Relaxed structures: Im-3 IrAs3(110) on Pbcn CaB2O4(001)

2 cells of IrAs3(110) on 2 of CaB2O4(001), with [001] along [010]; the film is strained by +0.7% and −3.2% in the plane and +1.4% along its normal. The learned potential PET-MAD placed the film on the substrate, for up to three pairs of terminations. DFT then relaxed up to 6 Å on each side of the interface, with the rest of the substrate held and the rest of the film rigid, and the same atoms of each slab alone.

The interface (96 As, 48 B, 24 Ca, 32 Ir and 96 O atoms), relaxed in r2SCAN+rVV10:
296
Lattice="8.5528 0 0 0 11.6217 0 0 0 56" pbc="T T F"
O 1.143 0.951 6.734
O 5.42 0.951 6.734
B 1.548 2.208 6.708
B 5.825 2.208 6.708
O 2.939 2.421 6.735
O 7.215 2.421 6.735
O 0.8 3.383 6.736
O 5.076 3.383 6.736
B 3.686 3.597 6.707
B 7.962 3.597 6.707
O 3.28 4.854 6.728
O 7.556 4.854 6.728
Ca 3.379 0.091 7.474
Ca 7.655 0.091 7.474
Ca 1.238 5.715 7.47
Ca 5.515 5.715 7.47
O 0.584 8.207 7.667
O 4.861 8.207 7.667
O 2.722 9.221 7.671
O 6.998 9.221 7.671
B 3.49 8.093 7.975
B 7.766 8.093 7.975
B 1.351 9.335 7.978
B 5.628 9.335 7.978
O 3.035 6.958 8.473
O 7.312 6.958 8.473
O 0.894 10.467 8.479
O 5.17 10.467 8.479
O 3.296 1.006 9.546
O 7.572 1.006 9.546
O 1.158 4.804 9.545
O 5.434 4.804 9.545
B 2.864 2.239 9.767
B 7.141 2.239 9.767
B 0.726 3.57 9.765
B 5.003 3.57 9.765
O 1.483 2.417 9.908
O 5.76 2.417 9.908
O 3.622 3.392 9.908
O 7.898 3.392 9.908
Ca 3.125 5.844 10.497
Ca 7.401 5.844 10.497
Ca 0.986 11.585 10.499
Ca 5.262 11.585 10.499
O 3.606 8.224 11.194
O 7.882 8.224 11.194
O 1.468 9.208 11.199
O 5.744 9.208 11.199
B 0.714 8.051 11.298
B 4.99 8.051 11.298
B 2.852 9.381 11.299
B 7.128 9.381 11.299
O 1.151 6.813 11.457
O 5.427 6.813 11.457
O 3.289 10.62 11.457
O 7.565 10.62 11.457
O 0.988 1.002 12.597
O 5.264 1.002 12.597
O 3.126 4.809 12.597
O 7.402 4.809 12.597
B 1.423 2.235 12.798
B 5.699 2.235 12.798
B 3.561 3.575 12.798
B 7.838 3.575 12.798
O 2.809 2.413 12.929
O 7.086 2.413 12.929
O 0.671 3.398 12.929
O 4.948 3.398 12.929
Ca 3.301 0 13.553
Ca 7.577 0 13.553
Ca 1.163 5.811 13.553
Ca 5.439 5.811 13.553
O 0.671 8.224 14.177
O 4.948 8.224 14.177
O 2.809 9.209 14.177
O 7.086 9.209 14.177
B 3.561 8.046 14.308
B 7.838 8.046 14.308
B 1.423 9.386 14.308
B 5.699 9.386 14.308
O 3.126 6.813 14.509
O 7.402 6.813 14.509
O 0.988 10.62 14.509
O 5.264 10.62 14.509
O 3.289 1.002 15.649
O 7.565 1.002 15.649
O 1.151 4.809 15.649
O 5.427 4.809 15.649
B 2.853 2.235 15.85
B 7.13 2.235 15.85
B 0.715 3.575 15.85
B 4.992 3.575 15.85
O 1.467 2.413 15.981
O 5.743 2.413 15.981
O 3.605 3.398 15.981
O 7.882 3.398 15.981
Ca 0.975 0 16.605
Ca 5.252 0 16.605
Ca 3.114 5.811 16.605
Ca 7.39 5.811 16.605
O 3.605 8.224 17.229
O 7.882 8.224 17.229
O 1.467 9.209 17.229
O 5.743 9.209 17.229
B 0.715 8.046 17.36
B 4.992 8.046 17.36
B 2.853 9.386 17.36
B 7.13 9.386 17.36
O 1.151 6.813 17.561
O 5.427 6.813 17.561
O 3.289 10.62 17.561
O 7.565 10.62 17.561
O 0.982 0.987 18.703
O 5.245 0.973 18.728
O 3.129 4.795 18.7
O 7.365 4.784 18.676
B 7.816 3.552 18.846
B 1.407 2.227 18.883
B 5.683 2.211 18.902
O 0.65 3.388 18.941
B 3.548 3.557 18.917
O 7.07 2.388 18.978
O 4.931 3.369 19.047
O 2.787 2.406 19.064
Ca 7.559 0.003 19.643
Ca 1.151 5.787 19.634
Ca 5.405 5.774 19.637
Ca 3.296 0.004 19.704
O 0.629 8.239 20.185
O 7.034 9.2 20.196
B 7.799 8.047 20.329
O 4.909 8.213 20.3
O 2.775 9.196 20.274
B 3.526 8.036 20.423
B 1.388 9.383 20.378
B 5.663 9.374 20.427
O 7.381 6.8 20.51
O 3.092 6.801 20.633
O 0.963 10.618 20.607
O 5.235 10.596 20.716
O 1.242 4.638 21.623
O 7.59 1.088 21.68
O 3.333 0.999 21.846
O 5.404 4.767 21.757
B 7.145 2.276 22.05
B 0.759 3.49 22.054
B 4.991 3.555 22.106
B 2.881 2.2 22.177
O 5.77 2.416 22.27
O 7.921 3.409 22.266
O 1.489 2.346 22.359
O 3.621 3.369 22.355
Ca 7.439 5.821 22.573
Ca 3.044 5.788 22.686
Ca 0.85 11.578 22.676
Ca 5.32 11.602 22.793
O 7.842 8.276 22.951
B 0.655 8.018 23.133
O 1.032 6.76 23.161
O 1.466 9.162 23.188
B 7.095 9.394 23.313
O 3.601 8.134 23.367
O 5.704 9.169 23.428
O 7.475 10.648 23.375
B 4.992 8.007 23.539
B 2.821 9.276 23.455
O 5.472 6.764 23.691
O 3.274 10.53 23.691
Ir 6.454 6.086 25.5
Ir 2.629 11.436 25.456
As 3.2 2.038 26.049
As 7.636 8.006 26.112
As 5.762 1.643 26.169
As 1.566 7.491 26.285
As 0.445 11.527 26.37
As 4.37 5.64 26.52
As 7.454 4.99 27.324
As 1.373 5.156 27.442
As 3.279 10.755 27.546
As 5.711 10.984 27.461
As 0.239 1.682 28.145
Ir 2.342 2.939 28.246
Ir 6.636 2.864 28.241
As 4.494 7.481 28.209
Ir 6.644 8.786 28.243
Ir 2.362 8.664 28.337
As 0.266 9.905 28.33
As 4.51 4.035 28.37
As 7.469 6.74 29.235
As 3.214 0.968 29.287
As 5.689 0.954 29.339
As 1.382 6.734 29.345
As 4.493 5.754 30.131
As 0.215 11.604 30.11
As 1.493 3.749 30.422
As 7.481 3.75 30.408
As 5.776 9.559 30.43
As 3.214 9.562 30.463
Ir 2.349 0.023 31.349
Ir 6.627 0.022 31.349
Ir 2.35 5.833 31.349
Ir 6.626 5.834 31.349
As 1.497 2.103 32.254
As 7.469 2.106 32.252
As 3.192 7.917 32.252
As 5.774 7.914 32.254
As 4.487 0.065 32.561
As 0.21 5.876 32.561
As 3.264 4.948 33.447
As 7.54 10.759 33.447
As 5.722 4.962 33.454
As 1.446 10.773 33.454
As 4.493 1.742 34.348
As 0.216 7.553 34.348
Ir 2.353 2.924 34.393
Ir 6.628 2.926 34.394
As 0.212 4.111 34.44
Ir 2.352 8.737 34.394
Ir 6.629 8.735 34.393
As 4.488 9.921 34.44
As 1.443 0.9 35.336
As 7.533 0.887 35.328
As 3.257 6.697 35.328
As 5.719 6.711 35.336
As 0.214 5.792 36.225
As 4.491 11.603 36.225
As 3.204 3.749 36.531
As 5.784 3.75 36.533
As 1.507 9.561 36.533
As 7.481 9.56 36.531
Ir 2.35 0.022 37.435
Ir 6.626 0.023 37.435
Ir 2.349 5.834 37.435
Ir 6.627 5.833 37.435
As 3.192 2.106 38.338
As 5.774 2.103 38.34
As 1.497 7.914 38.34
As 7.469 7.917 38.338
As 0.21 0.065 38.647
As 4.487 5.876 38.647
As 7.54 4.948 39.533
As 1.446 4.962 39.54
As 3.264 10.759 39.533
As 5.722 10.773 39.54
As 0.216 1.742 40.434
As 4.493 7.553 40.434
Ir 2.352 2.926 40.479
Ir 6.629 2.924 40.479
As 4.488 4.111 40.526
Ir 2.353 8.735 40.479
Ir 6.628 8.737 40.479
As 0.212 9.921 40.526
As 3.257 0.887 41.414
As 5.719 0.9 41.422
As 1.443 6.711 41.422
As 7.533 6.697 41.414
As 4.491 5.792 42.311
As 0.214 11.603 42.311
As 1.507 3.75 42.619
As 7.481 3.749 42.617
As 3.204 9.56 42.617
As 5.784 9.561 42.619
Ir 2.349 0.023 43.521
Ir 6.627 0.022 43.521
Ir 2.35 5.833 43.521
Ir 6.626 5.834 43.521
As 1.5 2.099 44.439
As 7.484 2.11 44.43
As 3.208 7.921 44.43
As 5.776 7.909 44.439
As 4.489 0.065 44.758
As 0.213 5.876 44.758
As 5.685 4.909 45.526
As 1.409 10.72 45.526
As 3.227 4.896 45.598
As 7.503 10.707 45.598
As 4.528 1.773 46.526
As 0.251 7.584 46.526
Ir 2.364 2.891 46.61
Ir 6.634 2.988 46.569
Ir 6.64 8.702 46.61
Ir 2.357 8.799 46.569
As 0.232 4.162 46.681
As 4.509 9.973 46.681
As 1.447 0.691 47.408
As 7.563 0.914 47.374
As 5.723 6.502 47.408
As 3.287 6.725 47.374
As 4.517 0.124 48.445
As 0.24 5.935 48.445
As 5.763 4.172 48.666
As 1.486 9.983 48.666
As 3.312 3.692 48.773
As 7.588 9.502 48.773
Ir 2.425 5.787 49.28
Ir 6.701 11.598 49.28

The strained slab of Im-3 IrAs3(110) alone (96 As and 32 Ir atoms), relaxed in r2SCAN+rVV10:
128
Lattice="8.5528 0 0 0 11.6217 0 0 0 38.4" pbc="T T F"
Ir 2.413 0.024 7.32
Ir 6.689 5.835 7.32
As 3.256 2.137 7.803
As 7.532 7.948 7.803
As 5.809 1.644 7.976
As 1.533 7.454 7.976
As 4.533 5.685 8.196
As 0.257 11.496 8.196
As 7.552 4.914 9.228
As 1.435 5.139 9.215
As 3.275 10.725 9.228
As 5.711 10.95 9.215
As 0.23 1.655 9.946
As 4.506 7.466 9.946
Ir 6.634 2.825 10.047
Ir 2.358 2.936 10.004
Ir 2.358 8.636 10.047
Ir 6.635 8.746 10.004
As 4.525 4.046 10.099
As 0.248 9.857 10.099
As 3.206 0.926 11.023
As 7.482 6.737 11.023
As 5.676 0.908 11.1
As 1.4 6.719 11.1
As 4.493 5.748 11.88
As 0.217 11.559 11.88
As 1.498 3.723 12.189
As 7.486 3.724 12.2
As 3.209 9.535 12.2
As 5.775 9.534 12.189
Ir 2.35 -0.001 13.111
Ir 2.351 5.81 13.112
Ir 6.626 5.81 13.111
Ir 6.628 11.62 13.112
As 1.498 2.079 14.017
As 7.47 2.082 14.015
As 3.193 7.893 14.015
As 5.775 7.89 14.017
As 4.487 0.041 14.323
As 0.211 5.852 14.323
As 3.264 4.925 15.21
As 5.723 4.939 15.217
As 1.447 10.749 15.217
As 7.541 10.736 15.21
As 4.494 1.719 16.111
As 0.217 7.529 16.111
Ir 2.353 2.901 16.156
Ir 6.629 2.903 16.156
As 0.213 4.087 16.202
Ir 2.353 8.714 16.156
Ir 6.63 8.711 16.156
As 4.489 9.898 16.202
As 1.444 0.877 17.099
As 7.534 0.863 17.091
As 3.258 6.674 17.091
As 5.72 6.688 17.099
As 0.215 5.769 17.988
As 4.492 11.58 17.988
As 3.205 3.726 18.294
As 5.784 3.726 18.295
As 1.508 9.537 18.295
As 7.482 9.537 18.294
Ir 6.626 -0.001 19.197
Ir 2.35 5.81 19.197
Ir 6.628 5.81 19.198
Ir 2.351 11.62 19.198
As 3.193 2.082 20.101
As 5.775 2.079 20.103
As 1.498 7.89 20.103
As 7.47 7.893 20.101
As 0.211 0.041 20.409
As 4.487 5.852 20.409
As 1.447 4.939 21.303
As 7.541 4.925 21.296
As 3.264 10.736 21.296
As 5.723 10.749 21.303
As 0.217 1.719 22.197
Ir 2.353 2.903 22.242
Ir 6.63 2.901 22.242
As 4.494 7.529 22.197
Ir 2.353 8.711 22.242
Ir 6.629 8.714 22.242
As 4.489 4.087 22.288
As 0.213 9.898 22.288
As 3.258 0.863 23.177
As 5.72 0.877 23.184
As 1.444 6.688 23.184
As 7.534 6.674 23.177
As 4.492 5.769 24.073
As 0.215 11.58 24.073
As 1.508 3.726 24.381
As 7.482 3.726 24.38
As 3.205 9.537 24.38
As 5.784 9.537 24.381
Ir 2.35 -0.001 25.283
Ir 2.351 5.81 25.283
Ir 6.626 5.81 25.283
Ir 6.628 11.62 25.283
As 1.501 2.075 26.201
As 7.485 2.087 26.192
As 3.209 7.897 26.192
As 5.777 7.886 26.201
As 4.49 0.042 26.52
As 0.214 5.852 26.52
As 5.686 4.886 27.289
As 1.41 10.697 27.289
As 3.227 4.873 27.36
As 7.504 10.684 27.36
As 4.528 1.75 28.288
Ir 6.635 2.965 28.331
As 0.252 7.56 28.288
Ir 2.358 8.776 28.331
Ir 2.364 2.867 28.373
As 0.233 4.139 28.444
Ir 6.641 8.678 28.373
As 4.51 9.95 28.444
As 7.564 0.891 29.136
As 3.287 6.702 29.136
As 1.448 0.668 29.17
As 5.724 6.478 29.17
As 4.518 0.101 30.207
As 0.241 5.912 30.207
As 5.764 4.148 30.429
As 1.487 9.959 30.429
As 3.313 3.668 30.536
As 7.589 9.479 30.536
Ir 2.426 5.763 31.043
Ir 6.702 11.574 31.043

The interface (96 As, 48 B, 24 Ca, 32 Ir and 96 O atoms), relaxed in r2SCAN+rVV10:
296
Lattice="8.5528 0 0 0 11.6217 0 0 0 56" pbc="T T F"
B 1.548 2.208 6.627
B 5.825 2.208 6.627
B 3.686 3.597 6.626
B 7.962 3.597 6.626
O 3.28 4.854 6.647
O 7.556 4.854 6.647
O 1.143 0.951 6.653
O 5.42 0.951 6.653
O 2.939 2.421 6.654
O 7.215 2.421 6.654
O 0.8 3.383 6.655
O 5.076 3.383 6.655
Ca 3.379 0.091 7.393
Ca 7.655 0.091 7.393
Ca 1.238 5.715 7.389
Ca 5.515 5.715 7.389
O 0.584 8.207 7.586
O 4.861 8.207 7.586
O 2.722 9.221 7.59
O 6.998 9.221 7.59
B 3.49 8.093 7.894
B 7.766 8.093 7.894
B 1.351 9.335 7.896
B 5.628 9.335 7.896
O 3.035 6.958 8.392
O 7.312 6.958 8.392
O 0.894 10.467 8.398
O 5.17 10.467 8.398
O 3.296 1.006 9.465
O 7.572 1.006 9.465
O 1.158 4.804 9.463
O 5.434 4.804 9.463
B 2.864 2.239 9.686
B 7.141 2.239 9.686
B 0.726 3.57 9.684
B 5.003 3.57 9.684
O 1.483 2.417 9.826
O 5.76 2.417 9.826
O 3.622 3.392 9.827
O 7.898 3.392 9.827
Ca 3.125 5.844 10.415
Ca 7.401 5.844 10.415
Ca 0.986 11.585 10.418
Ca 5.262 11.585 10.418
O 3.606 8.224 11.112
O 7.882 8.224 11.112
O 1.468 9.208 11.117
O 5.744 9.208 11.117
B 0.714 8.051 11.217
B 4.99 8.051 11.217
B 2.852 9.381 11.217
B 7.128 9.381 11.217
O 1.151 6.813 11.376
O 5.427 6.813 11.376
O 3.289 10.62 11.376
O 7.565 10.62 11.376
O 0.988 1.002 12.515
O 5.264 1.002 12.515
O 3.126 4.809 12.515
O 7.402 4.809 12.515
B 1.423 2.235 12.717
B 5.699 2.235 12.717
B 3.561 3.575 12.717
B 7.838 3.575 12.717
O 2.809 2.413 12.848
O 7.086 2.413 12.848
O 0.671 3.398 12.848
O 4.948 3.398 12.848
Ca 3.301 0 13.472
Ca 7.577 0 13.472
Ca 1.163 5.811 13.472
Ca 5.439 5.811 13.472
O 0.671 8.224 14.095
O 4.948 8.224 14.095
O 2.809 9.209 14.095
O 7.086 9.209 14.095
B 3.561 8.046 14.227
B 7.838 8.046 14.227
B 1.423 9.386 14.227
B 5.699 9.386 14.227
O 3.126 6.813 14.428
O 7.402 6.813 14.428
O 0.988 10.62 14.428
O 5.264 10.62 14.428
O 3.289 1.002 15.567
O 7.565 1.002 15.567
O 1.151 4.809 15.567
O 5.427 4.809 15.567
B 2.853 2.235 15.769
B 7.13 2.235 15.769
B 0.715 3.575 15.769
B 4.992 3.575 15.769
O 1.467 2.413 15.9
O 5.743 2.413 15.9
O 3.605 3.398 15.9
O 7.882 3.398 15.9
Ca 0.975 0 16.524
Ca 5.252 0 16.524
Ca 3.114 5.811 16.524
Ca 7.39 5.811 16.524
O 3.605 8.224 17.148
O 7.882 8.224 17.148
O 1.467 9.209 17.148
O 5.743 9.209 17.148
B 0.715 8.046 17.279
B 4.992 8.046 17.279
B 2.853 9.386 17.279
B 7.13 9.386 17.279
O 1.151 6.813 17.48
O 5.427 6.813 17.48
O 3.289 10.62 17.48
O 7.565 10.62 17.48
O 0.974 1.008 18.623
O 5.245 1 18.619
O 3.102 4.824 18.634
O 7.396 4.815 18.619
B 1.404 2.243 18.829
B 5.679 2.242 18.77
O 4.929 3.406 18.846
B 3.542 3.583 18.787
B 7.821 3.578 18.816
O 2.79 2.425 18.927
O 7.063 2.419 18.902
O 0.65 3.399 18.987
Ca 3.269 0.027 19.581
Ca 7.56 0.025 19.56
Ca 1.139 5.804 19.588
Ca 5.398 5.793 19.553
O 4.884 8.221 20.139
O 7.027 9.201 20.131
O 0.622 8.242 20.174
O 2.757 9.219 20.205
B 3.504 8.056 20.333
B 7.793 8.056 20.289
B 1.373 9.399 20.338
B 5.645 9.374 20.28
O 7.368 6.818 20.502
O 5.219 10.607 20.516
O 3.062 6.832 20.591
O 0.939 10.631 20.558
O 5.457 4.672 21.541
O 3.322 1.079 21.645
O 7.555 1.082 21.619
O 1.137 4.836 21.743
B 2.852 2.271 21.979
B 7.122 2.276 21.989
B 4.986 3.528 21.998
B 0.707 3.599 21.98
O 1.459 2.436 22.087
O 7.876 3.431 22.148
O 3.604 3.42 22.227
O 5.751 2.399 22.279
Ca 7.251 5.823 22.528
Ca 5.323 11.6 22.549
Ca 0.863 11.596 22.64
Ca 3.075 5.872 22.672
O 5.276 6.784 23.098
B 4.904 8.035 23.239
O 1.396 9.197 23.237
O 3.514 8.24 23.279
O 7.821 8.201 23.31
O 5.666 9.188 23.28
B 7.06 9.381 23.329
O 7.469 10.628 23.326
B 2.772 9.387 23.388
B 0.641 8.053 23.508
O 3.224 10.653 23.464
O 1.113 6.836 23.827
As 2.193 1.282 25.249
Ir 0.043 5.639 25.401
Ir 3.976 11.449 25.371
As 6.349 6.174 25.822
As 7.76 3.604 26.138
As 5.275 3.868 26.223
As 0.664 9.919 26.425
As 3.01 9.641 26.517
As 7.678 0.587 27.321
As 5.063 0.708 27.279
As 2.143 2.407 27.278
As 3.324 6.473 27.26
As 0.82 6.573 27.381
As 6.29 7.893 27.496
Ir 0.002 2.697 28.3
Ir 4.255 2.82 28.297
Ir 4.155 8.556 28.36
Ir 8.405 8.59 28.353
As 0.757 4.847 29.179
As 3.336 4.905 29.159
As 5.008 10.681 29.173
As 7.548 10.688 29.214
As 6.385 2.807 29.498
As 2.018 8.613 29.55
As 0.85 1.883 30.436
As 3.316 1.914 30.411
As 5.087 7.706 30.461
As 7.541 7.707 30.471
As 6.327 4.49 31.301
Ir 4.187 5.673 31.346
Ir 8.463 5.675 31.347
As 2.051 10.301 31.301
Ir 4.187 11.486 31.347
Ir 8.463 11.483 31.346
As 6.323 1.048 31.393
As 2.046 6.859 31.393
As 0.815 3.635 32.281
As 3.277 3.649 32.289
As 5.092 9.446 32.281
As 7.554 9.46 32.289
As 6.325 2.73 33.178
As 2.049 8.541 33.178
As 0.763 0.687 33.484
As 3.342 0.687 33.486
As 5.039 6.497 33.484
As 7.618 6.498 33.486
Ir 4.185 2.771 34.388
Ir 8.46 2.771 34.388
Ir 4.184 8.582 34.388
Ir 8.461 8.581 34.388
As 5.027 4.854 35.291
As 7.608 4.851 35.293
As 0.751 10.665 35.291
As 3.332 10.662 35.293
As 2.045 2.813 35.6
As 6.321 8.624 35.6
As 5.098 1.886 36.487
As 7.557 1.9 36.493
As 0.822 7.697 36.487
As 3.28 7.71 36.493
As 2.051 4.49 37.387
Ir 4.187 5.675 37.433
Ir 8.463 5.673 37.432
As 6.327 10.301 37.387
Ir 4.187 11.483 37.432
Ir 8.463 11.486 37.433
As 2.046 1.048 37.479
As 6.323 6.859 37.479
As 5.092 3.635 38.367
As 7.554 3.649 38.375
As 0.815 9.446 38.367
As 3.277 9.46 38.375
As 2.049 2.73 39.264
As 6.325 8.541 39.264
As 5.039 0.687 39.57
As 7.618 0.687 39.572
As 0.763 6.497 39.57
As 3.342 6.498 39.572
Ir 4.184 2.771 40.474
Ir 8.461 2.771 40.474
Ir 4.185 8.581 40.474
Ir 8.46 8.582 40.474
As 0.751 4.854 41.377
As 3.332 4.851 41.379
As 5.027 10.665 41.377
As 7.608 10.662 41.379
As 6.321 2.813 41.686
As 2.045 8.624 41.686
As 0.822 1.886 42.573
As 3.28 1.9 42.579
As 5.098 7.697 42.573
As 7.557 7.71 42.579
As 6.327 4.49 43.473
Ir 4.187 5.673 43.518
Ir 8.463 5.675 43.519
As 2.051 10.301 43.473
Ir 4.187 11.486 43.519
Ir 8.463 11.483 43.518
As 6.323 1.048 43.565
As 2.046 6.859 43.565
As 0.832 3.648 44.426
As 3.29 3.637 44.446
As 7.566 9.448 44.446
As 5.108 9.459 44.426
As 6.341 2.738 45.335
As 2.064 8.549 45.335
As 0.76 0.695 45.656
As 3.301 0.652 45.659
As 5.036 6.506 45.656
As 7.577 6.463 45.659
Ir 4.198 2.723 46.531
Ir 8.482 2.819 46.519
Ir 8.474 8.534 46.531
Ir 4.206 8.63 46.519
As 5.107 4.782 47.436
As 0.83 10.593 47.436
As 7.637 4.928 47.544
As 3.361 10.739 47.544
As 2.064 3.15 47.64
As 6.34 8.96 47.64
As 5.141 1.478 48.535
As 7.486 1.849 48.504
As 0.864 7.288 48.535
As 3.21 7.66 48.504
As 1.975 4.878 49.294
Ir 4.15 5.733 49.348
As 6.251 10.689 49.294
Ir 8.427 11.544 49.348

The strained slab of Im-3 IrAs3(110) alone (96 As and 32 Ir atoms), relaxed in r2SCAN+rVV10:
128
Lattice="8.5528 0 0 0 11.6217 0 0 0 38.4" pbc="T T F"
Ir 8.475 5.571 7.266
Ir 4.198 11.382 7.265
As 2.025 0.519 7.398
As 6.301 6.33 7.399
As 7.617 3.542 7.962
As 3.34 9.353 7.963
As 5.22 3.959 8.074
As 0.943 9.771 8.074
As 7.61 0.616 9.056
As 3.334 6.427 9.056
As 5.083 0.748 9.16
As 2.055 2.167 9.177
As 0.807 6.559 9.16
As 6.331 7.978 9.177
Ir 8.474 2.691 10.111
Ir 4.157 2.822 10.089
Ir 4.198 8.502 10.111
Ir 8.433 8.632 10.089
As 0.714 4.844 10.952
As 3.272 4.898 10.958
As 4.991 10.655 10.952
As 7.548 10.709 10.958
As 6.314 2.828 11.287
As 2.038 8.639 11.287
As 0.801 1.903 12.234
As 3.259 1.923 12.21
As 5.078 7.714 12.234
As 7.536 7.733 12.21
As 6.296 4.506 13.071
Ir 4.155 5.688 13.116
Ir 8.431 5.691 13.117
As 2.019 10.317 13.071
Ir 4.155 11.501 13.117
Ir 8.432 11.499 13.116
As 6.291 1.064 13.162
As 2.015 6.875 13.162
As 0.784 3.651 14.051
As 3.246 3.664 14.059
As 5.06 9.462 14.051
As 7.522 9.475 14.059
As 6.294 2.745 14.948
As 2.018 8.556 14.948
As 0.731 0.702 15.254
As 3.31 0.703 15.256
As 5.007 6.513 15.254
As 7.586 6.514 15.256
Ir 4.153 2.786 16.158
Ir 8.429 2.787 16.158
Ir 4.152 8.598 16.158
Ir 8.43 8.597 16.158
As 4.995 4.87 17.061
As 7.577 4.867 17.063
As 0.719 10.681 17.061
As 3.3 10.678 17.063
As 2.013 2.829 17.37
As 6.289 8.64 17.37
As 5.066 1.901 18.256
As 7.525 1.915 18.263
As 0.79 7.712 18.256
As 3.249 7.726 18.263
As 2.015 1.064 19.248
As 2.019 4.506 19.157
Ir 4.155 5.691 19.202
Ir 8.432 5.688 19.202
As 6.291 6.875 19.248
As 6.296 10.317 19.157
Ir 4.155 11.499 19.202
Ir 8.431 11.501 19.202
As 5.06 3.651 20.137
As 7.522 3.664 20.145
As 0.784 9.462 20.137
As 3.246 9.475 20.145
As 2.018 2.745 21.034
As 6.294 8.556 21.034
As 5.007 0.702 21.34
As 7.586 0.703 21.341
As 0.731 6.513 21.34
As 3.31 6.514 21.341
Ir 4.152 2.787 22.244
Ir 8.43 2.786 22.244
Ir 4.153 8.597 22.244
Ir 8.429 8.598 22.244
As 0.719 4.87 23.147
As 3.3 4.867 23.149
As 4.995 10.681 23.147
As 7.577 10.678 23.149
As 6.289 2.829 23.456
As 2.013 8.64 23.456
As 0.79 1.901 24.342
As 3.249 1.915 24.349
As 5.066 7.712 24.342
As 7.525 7.726 24.349
As 6.296 4.506 25.243
As 2.019 10.317 25.243
As 6.291 1.064 25.334
Ir 4.155 5.688 25.288
Ir 8.431 5.691 25.288
As 2.015 6.875 25.334
Ir 4.155 11.501 25.288
Ir 8.432 11.499 25.288
As 0.8 3.664 26.196
As 3.258 3.653 26.216
As 5.076 9.475 26.196
As 7.535 9.464 26.216
As 6.309 2.754 27.105
As 2.033 8.565 27.105
As 0.728 0.711 27.426
As 3.269 0.668 27.429
As 5.005 6.522 27.426
As 7.546 6.479 27.429
Ir 4.166 2.739 28.301
Ir 8.45 2.835 28.289
Ir 8.443 8.55 28.301
Ir 4.174 8.646 28.289
As 5.075 4.797 29.206
As 0.799 10.608 29.206
As 7.606 4.944 29.314
As 3.329 10.755 29.314
As 2.032 3.165 29.41
As 6.309 8.976 29.41
As 5.109 1.493 30.305
As 7.454 1.865 30.273
As 0.833 7.304 30.305
As 3.178 7.676 30.273
As 1.943 4.894 31.063
Ir 4.119 5.748 31.117
As 6.22 10.705 31.063
Ir 8.395 11.559 31.117
